Relaxed structures from a DFT study of Ti(NH)F2 adsorbed on N/Ti-terminated TiN(100)

They can include metastable forms and reference structures, such as a clean host or a free molecule. Learned potentials proposed many of the starting structures, and made any amorphous part.

A slab (F2HN49Ti49), relaxed in rev-vdW-DF2 with the first 48 atoms held:
101
Lattice="10.7848 0 0 -4.148 9.9552 0 0 0 22.5" pbc="T T F"
N 0.01 0 6
Ti 2.084 0.415 6
N 4.158 0.83 6
Ti 6.232 1.244 6
N 8.306 1.659 6
Ti -0.405 2.074 6
N 1.669 2.489 6
Ti 3.743 2.904 6
N 5.817 3.318 6
Ti 7.891 3.733 6
N -0.82 4.148 6
Ti 1.254 4.563 6
N 3.328 4.978 6
Ti 5.402 5.392 6
N 7.476 5.807 6
Ti -1.234 6.222 6
N 0.84 6.637 6
Ti 2.914 7.052 6
N 4.988 7.466 6
Ti 7.062 7.881 6
N -1.649 8.296 6
Ti 0.425 8.711 6
N 2.499 9.126 6
Ti 4.573 9.54 6
Ti 0.01 0 8.115
N 2.084 0.415 8.115
Ti 4.158 0.83 8.115
N 6.232 1.244 8.115
Ti 8.306 1.659 8.115
N -0.405 2.074 8.115
Ti 1.669 2.489 8.115
N 3.743 2.904 8.115
Ti 5.817 3.318 8.115
N 7.891 3.733 8.115
Ti -0.82 4.148 8.115
N 1.254 4.563 8.115
Ti 3.328 4.978 8.115
N 5.402 5.392 8.115
Ti 7.476 5.807 8.115
N -1.234 6.222 8.115
Ti 0.84 6.637 8.115
N 2.914 7.052 8.115
Ti 4.988 7.466 8.115
N 7.062 7.881 8.115
Ti -1.649 8.296 8.115
N 0.425 8.711 8.115
Ti 2.499 9.126 8.115
N 4.573 9.54 8.115
Ti 2.086 0.42 10.213
N 4.157 0.829 10.236
Ti 6.228 1.243 10.214
N 8.308 1.654 10.241
Ti -0.403 2.082 10.21
N 1.667 2.487 10.238
Ti 3.742 2.903 10.219
N 5.818 3.326 10.249
Ti 7.884 3.758 10.221
N -0.822 4.146 10.237
Ti 1.254 4.557 10.216
N 7.477 5.807 10.248
Ti -1.262 6.209 10.223
N 0.837 6.638 10.239
Ti 2.943 7.056 10.213
Ti 7.038 7.852 10.224
N -1.653 8.296 10.24
Ti 0.432 8.718 10.209
N 2.5 9.124 10.239
Ti 4.575 9.498 10.231
N -4.138 9.952 10.243
N 3.332 4.981 10.253
Ti 5.416 5.424 10.348
N 4.986 7.466 10.262
Ti 0.022 0.005 12.232
Ti 4.144 0.822 12.23
Ti 8.323 1.649 12.225
Ti 1.667 2.473 12.232
Ti 5.826 3.233 12.242
Ti -0.807 4.133 12.229
Ti 3.244 4.96 12.249
Ti 0.821 6.648 12.221
Ti -1.64 8.314 12.224
Ti 2.478 9.132 12.228
Ti 7.566 5.818 12.325
N 2.877 7.049 12.331
N 7.084 7.901 12.336
N 2.083 0.413 12.381
N 6.229 1.239 12.382
N -0.404 2.07 12.377
N 3.739 2.897 12.375
N 7.896 3.713 12.361
N 1.251 4.559 12.382
N -1.21 6.227 12.361
Ti 4.958 7.542 12.433
N 0.421 8.71 12.377
N 4.566 9.568 12.383
N 5.403 5.379 12.508
Ti 5.579 5.64 14.448
F 7.484 5.766 14.473
N 4.953 7.34 14.493
H 4.503 7.976 15.155
F 4.786 4.349 15.457

A slab (F2HN49Ti49), relaxed in rev-vdW-DF2 with the first 48 atoms held:
101
Lattice="10.7848 0 0 -4.148 9.9552 0 0 0 22.5" pbc="T T F"
N 0.01 0 6
Ti 2.084 0.415 6
N 4.158 0.83 6
Ti 6.232 1.244 6
N 8.306 1.659 6
Ti -0.405 2.074 6
N 1.669 2.489 6
Ti 3.743 2.904 6
N 5.817 3.318 6
Ti 7.891 3.733 6
N -0.82 4.148 6
Ti 1.254 4.563 6
N 3.328 4.978 6
Ti 5.402 5.392 6
N 7.476 5.807 6
Ti -1.234 6.222 6
N 0.84 6.637 6
Ti 2.914 7.052 6
N 4.988 7.466 6
Ti 7.062 7.881 6
N -1.649 8.296 6
Ti 0.425 8.711 6
N 2.499 9.126 6
Ti 4.573 9.54 6
Ti 0.01 0 8.115
N 2.084 0.415 8.115
Ti 4.158 0.83 8.115
N 6.232 1.244 8.115
Ti 8.306 1.659 8.115
N -0.405 2.074 8.115
Ti 1.669 2.489 8.115
N 3.743 2.904 8.115
Ti 5.817 3.318 8.115
N 7.891 3.733 8.115
Ti -0.82 4.148 8.115
N 1.254 4.563 8.115
Ti 3.328 4.978 8.115
N 5.402 5.392 8.115
Ti 7.476 5.807 8.115
N -1.234 6.222 8.115
Ti 0.84 6.637 8.115
N 2.914 7.052 8.115
Ti 4.988 7.466 8.115
N 7.062 7.881 8.115
Ti -1.649 8.296 8.115
N 0.425 8.711 8.115
Ti 2.499 9.126 8.115
N 4.573 9.54 8.115
Ti 2.087 0.402 10.223
N 4.158 0.83 10.238
Ti 6.228 1.233 10.207
N 8.303 1.659 10.235
Ti -0.401 2.075 10.213
N 1.669 2.49 10.237
Ti 3.738 2.902 10.212
N 5.815 3.321 10.238
Ti 7.891 3.761 10.22
N -0.819 4.153 10.236
Ti 1.249 4.564 10.21
N 3.33 4.98 10.245
Ti 5.414 5.426 10.228
N 7.478 5.803 10.233
Ti -1.258 6.235 10.232
N 0.843 6.638 10.245
Ti 2.947 7.064 10.232
Ti 0.411 8.709 10.226
N 2.498 9.123 10.24
Ti 4.58 9.507 10.21
N -4.139 9.949 10.244
N 4.99 7.469 10.274
Ti 7.053 7.854 10.325
N -1.652 8.295 10.264
Ti -0.017 0.086 12.233
Ti 4.159 0.845 12.231
Ti 8.288 1.669 12.217
Ti 1.681 2.498 12.226
Ti 5.801 3.297 12.223
Ti -0.8 4.136 12.226
Ti 3.33 4.967 12.237
Ti 0.854 6.625 12.232
Ti 2.483 9.14 12.228
N 5.389 5.367 12.347
Ti 7.494 5.701 12.306
Ti -1.565 8.334 12.325
N 4.56 9.572 12.33
N 2.08 0.431 12.363
N 6.229 1.246 12.377
N -0.405 2.076 12.381
N 3.741 2.905 12.381
N 7.896 3.692 12.351
N 1.257 4.563 12.378
N -1.215 6.213 12.359
N 2.9 7.049 12.401
Ti 4.916 7.471 12.445
N 7.076 7.868 12.405
N 0.437 8.718 12.39
Ti 7.083 7.547 14.317
F 7.496 5.696 14.447
N 5.295 7.751 14.548
F -2.028 8.436 14.595
H 4.518 8.083 15.122

A slab (F2HN49Ti49), relaxed in rev-vdW-DF2 with the first 48 atoms held:
101
Lattice="10.7848 0 0 -4.148 9.9552 0 0 0 22.5" pbc="T T F"
N 0.01 0 6
Ti 2.084 0.415 6
N 4.158 0.83 6
Ti 6.232 1.244 6
N 8.306 1.659 6
Ti -0.405 2.074 6
N 1.669 2.489 6
Ti 3.743 2.904 6
N 5.817 3.318 6
Ti 7.891 3.733 6
N -0.82 4.148 6
Ti 1.254 4.563 6
N 3.328 4.978 6
Ti 5.402 5.392 6
N 7.476 5.807 6
Ti -1.234 6.222 6
N 0.84 6.637 6
Ti 2.914 7.052 6
N 4.988 7.466 6
Ti 7.062 7.881 6
N -1.649 8.296 6
Ti 0.425 8.711 6
N 2.499 9.126 6
Ti 4.573 9.54 6
Ti 0.01 0 8.115
N 2.084 0.415 8.115
Ti 4.158 0.83 8.115
N 6.232 1.244 8.115
Ti 8.306 1.659 8.115
N -0.405 2.074 8.115
Ti 1.669 2.489 8.115
N 3.743 2.904 8.115
Ti 5.817 3.318 8.115
N 7.891 3.733 8.115
Ti -0.82 4.148 8.115
N 1.254 4.563 8.115
Ti 3.328 4.978 8.115
N 5.402 5.392 8.115
Ti 7.476 5.807 8.115
N -1.234 6.222 8.115
Ti 0.84 6.637 8.115
N 2.914 7.052 8.115
Ti 4.988 7.466 8.115
N 7.062 7.881 8.115
Ti -1.649 8.296 8.115
N 0.425 8.711 8.115
Ti 2.499 9.126 8.115
N 4.573 9.54 8.115
Ti 2.087 0.418 10.212
N 4.158 0.829 10.234
Ti 6.229 1.244 10.21
N 8.309 1.655 10.237
Ti -0.403 2.084 10.209
N 1.667 2.488 10.239
Ti 3.738 2.916 10.219
N 5.816 3.327 10.241
Ti 7.884 3.761 10.216
N -0.818 4.149 10.24
Ti 1.269 4.564 10.229
Ti -1.259 6.21 10.228
N 0.839 6.636 10.243
Ti 2.941 7.037 10.222
N 4.987 7.471 10.249
Ti 7.046 7.854 10.221
N -1.651 8.294 10.241
Ti 0.433 8.711 10.209
N 2.5 9.12 10.238
Ti 4.576 9.5 10.23
N -4.137 9.954 10.24
N 3.329 4.977 10.265
Ti 5.399 5.425 10.343
N 7.473 5.806 10.263
Ti 0.027 0.012 12.226
Ti 4.146 0.819 12.224
Ti 8.323 1.651 12.22
Ti 1.667 2.472 12.231
Ti 5.833 3.232 12.224
Ti -0.808 4.134 12.232
Ti 0.821 6.645 12.229
Ti -1.641 8.311 12.227
Ti 2.479 9.134 12.227
Ti 3.25 4.948 12.335
Ti 7.555 5.812 12.336
N 2.877 7.056 12.328
N 7.092 7.903 12.33
N 2.086 0.412 12.382
N 6.23 1.24 12.378
N -0.403 2.071 12.377
N 3.747 2.883 12.359
N 7.893 3.713 12.356
N 1.241 4.554 12.387
N -1.222 6.224 12.385
Ti 4.967 7.557 12.407
N 0.423 8.71 12.378
N 4.566 9.582 12.372
N 5.399 5.397 12.452
Ti 5.342 5.695 14.375
N 4.991 7.46 14.449
F 3.662 4.799 14.586
F 7.239 5.519 14.586
H 4.871 8.222 15.12

A slab (F2HN49Ti49), relaxed in rev-vdW-DF2 with the first 48 atoms held:
101
Lattice="10.7848 0 0 -4.148 9.9552 0 0 0 22.5" pbc="T T F"
N 0.01 0 6
Ti 2.084 0.415 6
N 4.158 0.83 6
Ti 6.232 1.244 6
N 8.306 1.659 6
Ti -0.405 2.074 6
N 1.669 2.489 6
Ti 3.743 2.904 6
N 5.817 3.318 6
Ti 7.891 3.733 6
N -0.82 4.148 6
Ti 1.254 4.563 6
N 3.328 4.978 6
Ti 5.402 5.392 6
N 7.476 5.807 6
Ti -1.234 6.222 6
N 0.84 6.637 6
Ti 2.914 7.052 6
N 4.988 7.466 6
Ti 7.062 7.881 6
N -1.649 8.296 6
Ti 0.425 8.711 6
N 2.499 9.126 6
Ti 4.573 9.54 6
Ti 0.01 0 8.115
N 2.084 0.415 8.115
Ti 4.158 0.83 8.115
N 6.232 1.244 8.115
Ti 8.306 1.659 8.115
N -0.405 2.074 8.115
Ti 1.669 2.489 8.115
N 3.743 2.904 8.115
Ti 5.817 3.318 8.115
N 7.891 3.733 8.115
Ti -0.82 4.148 8.115
N 1.254 4.563 8.115
Ti 3.328 4.978 8.115
N 5.402 5.392 8.115
Ti 7.476 5.807 8.115
N -1.234 6.222 8.115
Ti 0.84 6.637 8.115
N 2.914 7.052 8.115
Ti 4.988 7.466 8.115
N 7.062 7.881 8.115
Ti -1.649 8.296 8.115
N 0.425 8.711 8.115
Ti 2.499 9.126 8.115
N 4.573 9.54 8.115
N 0.003 -0.001 10.243
Ti 2.079 0.414 10.212
N 4.163 0.833 10.237
Ti 6.263 1.231 10.23
Ti -0.427 2.07 10.212
N 1.671 2.491 10.235
Ti 3.754 2.905 10.21
N 5.82 3.317 10.246
Ti 7.895 3.703 10.231
N -0.82 4.15 10.239
Ti 1.257 4.564 10.211
N 3.331 4.981 10.241
Ti 5.403 5.41 10.228
N 7.477 5.801 10.242
Ti -1.242 6.222 10.209
N 0.84 6.636 10.238
Ti 2.931 7.069 10.232
Ti 7.035 7.883 10.22
N -1.65 8.295 10.236
Ti 0.444 8.717 10.222
N 2.492 9.124 10.234
N 8.309 1.658 10.275
N 4.987 7.47 10.262
Ti 4.549 9.547 10.324
Ti 0.095 0.031 12.234
Ti 4.133 0.843 12.224
Ti 1.681 2.51 12.219
Ti 5.806 3.323 12.239
Ti -0.804 4.157 12.228
Ti 3.318 4.97 12.233
Ti 7.495 5.799 12.232
Ti 0.828 6.617 12.226
Ti -1.644 8.284 12.223
N 6.208 1.257 12.345
N -0.372 2.089 12.332
Ti 5.023 7.384 12.324
Ti 2.39 9.106 12.305
N 2.084 0.421 12.38
Ti 8.313 1.733 12.444
N 3.744 2.906 12.378
N 7.895 3.748 12.402
N 1.257 4.564 12.381
N 5.406 5.379 12.388
N -1.233 6.221 12.378
N 2.901 7.034 12.362
N 7.075 7.885 12.36
N 0.381 8.702 12.352
N 4.557 9.529 12.406
Ti 4.237 9.519 14.317
F 2.386 9.106 14.448
N 8.59 1.351 14.551
F 5.122 7.844 14.595
H 8.913 2.129 15.128
